Relaxed surfaces of AlCoO3 (R3c)

Miller indices refer to the conventional cell with roughly a = 4.8 Å, c = 12.9 Å. A slab's termination, or an adsorbate's site, needn't be the most stable one. Unless it was free, the lattice is the bulk crystal's, which may come from another functional.

A (01-12) slab (6 Al, 6 Co and 18 O atoms), relaxed in r2SCAN with the first 10 atoms held:
30
Lattice="4.7588 0 0 0 5.1254 0 0 0 23.0959" pbc="T T F"
O 3.076 1.212 10.489
O 4.062 3.774 10.489
Co 0 2.029 10.885
Co 2.379 4.592 10.885
O 0.931 0.514 11.588
O 1.448 3.077 11.588
Al 2.379 1.625 12.256
Al 0 4.187 12.256
O 4.008 2.429 12.607
O 3.131 4.992 12.607
O 1.642 0.814 7.074
O 0.737 3.377 7.074
Co 0.1 1.681 7.499
Co 2.28 4.243 7.499
O 3.826 0.174 8.103
O 3.312 2.736 8.103
Al 2.42 1.288 8.732
Al 4.719 3.851 8.732
O 0.769 2.085 9.171
O 1.61 4.647 9.171
O 1.672 1.58 13.949
O 0.708 4.142 13.949
Co 4.748 2.407 14.406
Co 2.391 4.969 14.406
O 3.817 0.895 15.198
O 3.321 3.457 15.198
Al 2.246 1.981 15.651
Al 0.134 4.544 15.651
O 1.615 0.31 16.111
O 0.765 2.872 16.111

A (11-20) slab (10 Al, 10 Co and 30 O atoms), relaxed in r2SCAN:
50
Lattice="5.1254 0 0 0.7068 6.9582 0 0 0 25.3999" pbc="T T F"
O 3.069 5.185 7.049
O 4.63 2.786 7.248
O 0.819 0.681 7.281
Co 4.453 4.501 7.938
Co 4.282 1.098 8.002
Al 1.171 2.391 8.008
Al 1.765 5.961 7.955
O 1.215 4.152 8.555
O 5.021 6.251 8.626
O 2.696 1.788 8.856
O 5.259 1.754 9.449
O 3.808 4.154 9.64
O 2.464 6.272 9.603
Co 1.677 1.059 10.336
Al 3.802 2.442 10.344
Co 2.043 4.545 10.296
Al 4.232 5.928 10.286
O 3.423 0.676 11.019
O 2.068 2.79 11.069
O 5.656 5.25 11.241
O 3.091 5.246 11.763
O 0.868 0.669 12.014
O 4.64 2.789 11.954
Co 4.244 1.069 12.707
Al 1.282 2.432 12.71
Co 4.598 4.548 12.692
Al 1.636 5.911 12.69
O 1.221 4.148 13.385
O 4.993 6.268 13.445
O 2.738 1.767 13.637
O 5.302 1.771 14.158
O 2.421 6.269 14.33
O 3.777 4.155 14.381
Co 1.69 1.066 15.104
Al 3.878 2.449 15.114
Co 2.031 4.538 15.064
Al 4.155 5.921 15.056
O 3.455 0.674 15.76
O 2.111 2.793 15.797
O 5.612 5.233 15.951
O 3.049 5.268 16.544
O 0.861 0.673 16.845
O 4.667 2.771 16.774
Al 1.411 2.482 17.445
Co 4.636 4.577 17.398
Al 1.524 5.87 17.392
Co 4.099 1.022 17.462
O 1.172 4.16 18.119
O 4.983 6.265 18.152
O 2.716 1.706 18.351

A (0001) slab (6 Al, 6 Co and 18 O atoms), relaxed in r2SCAN with the first 12 atoms held:
30
Lattice="4.7588 0 0 -2.3794 4.1213 0 0 0 26.6072" pbc="T T F"
Co 0 0 10.944
Al 0 2.748 11.337
O -0.697 1.27 12.204
O 1.628 2.883 12.204
O -0.931 4.09 12.204
Co 2.379 1.374 13.107
Al 0 0 13.5
O 3.131 0.135 14.368
O 0.931 1.342 14.368
O 3.076 2.644 14.368
Co 0 2.748 15.27
Al 2.379 1.374 15.663
Al 0 0 7.771
O 1.693 0.04 7.867
O 3.877 1.446 7.867
O 1.568 2.635 7.867
Co 0 2.748 8.848
Al 2.379 1.374 8.975
O 0.776 1.484 10.035
O -1.482 2.707 10.035
O 0.707 4.051 10.035
O -0.75 1.49 16.547
O 1.464 2.726 16.547
O -0.714 4.026 16.547
Co 0 0 17.535
Al 0 2.748 17.766
O 0.711 1.317 18.695
O -1.595 2.847 18.695
O 0.884 4.079 18.695
Co 2.379 1.374 19.197

A (10-14) slab (10 Al, 10 Co and 30 O atoms), relaxed in r2SCAN with the first 20 atoms held:
50
Lattice="4.7588 0 0 0 6.994 0 0 0 26.7678" pbc="T T F"
Al 2.379 2.551 11.072
Al 2.379 6.048 11.072
O 1.682 0.751 11.304
O 3.076 4.248 11.304
O 3.828 1.774 12.109
O 0.931 5.271 12.109
O 1.628 2.722 12.856
O 3.131 6.219 12.856
Co 2.379 0.969 13.08
Co 2.379 4.466 13.08
Al 0 2.292 13.621
Al 0 5.789 13.621
O 0.697 0.492 13.854
O 4.062 3.989 13.854
O 3.311 1.515 14.659
O 1.448 5.012 14.659
O 0.751 2.463 15.406
O 4.008 5.96 15.406
Co 0 0.71 15.63
Co 0 4.207 15.63
O 0.888 5.663 7.07
O 1.64 3.151 7.735
O 3.056 6.722 7.804
Co 2.257 5.022 7.972
Co 2.338 1.389 8.084
Al 4.688 6.263 8.425
Al 0.138 2.902 8.644
O 0.6 1.04 8.678
O 4.013 4.465 8.75
O 3.316 2.038 9.529
O 1.431 5.548 9.557
O 3.998 6.471 10.296
O 0.75 2.981 10.36
Co 4.736 1.208 10.515
Co 4.749 4.741 10.529
Al 2.392 2.063 16.169
Al 2.39 5.488 16.183
O 1.68 0.232 16.385
O 3.094 3.734 16.393
O 3.772 1.221 17.198
O 0.927 4.777 17.199
O 1.63 2.199 17.978
O 3.132 5.688 18.073
Co 2.227 0.395 18.151
Co 2.37 3.971 18.232
Al 4.753 1.85 18.563
Al 0.075 5.189 18.786
O 0.578 0.109 19.029
O 3.99 3.406 19.002
O 1.451 4.467 19.683
